Relaxed structures: KNbO3/Ba0.5Ca0.5TiO3 on KNbO3(001)

Each layer is strained to the substrate's lattice, and an alloy is one ordered cell. In a superlattice, the layers' middles were held while the interfaces relaxed.

Bulk Ba0.5Ca0.5TiO3, strained in its (001) plane, started from a⁻a⁻c⁻ tilts (Ba0.5Ca0.5TiO3), relaxed in r2SCAN:
{"group": "P2/c", "cell": {"a": 5.652, "b": 5.652, "c": 7.74, "beta": 90.0}, "sites": [["Ba", "2f", 0.5, 0.4991, 0.25], ["Ca", "2e", 0, 0.0101, 0.75], ["O", "2e", 0, 0.4704, 0.75], ["O", "2f", 0.5, 0.0161, 0.75], ["O", "4g", 0.2432, 0.2434, 0.0104], ["O", "4g", 0.2435, 0.2437, 0.4897], ["Ti", "2c", 0, 0.5, 0], ["Ti", "2d", 0.5, 0, 0]]}
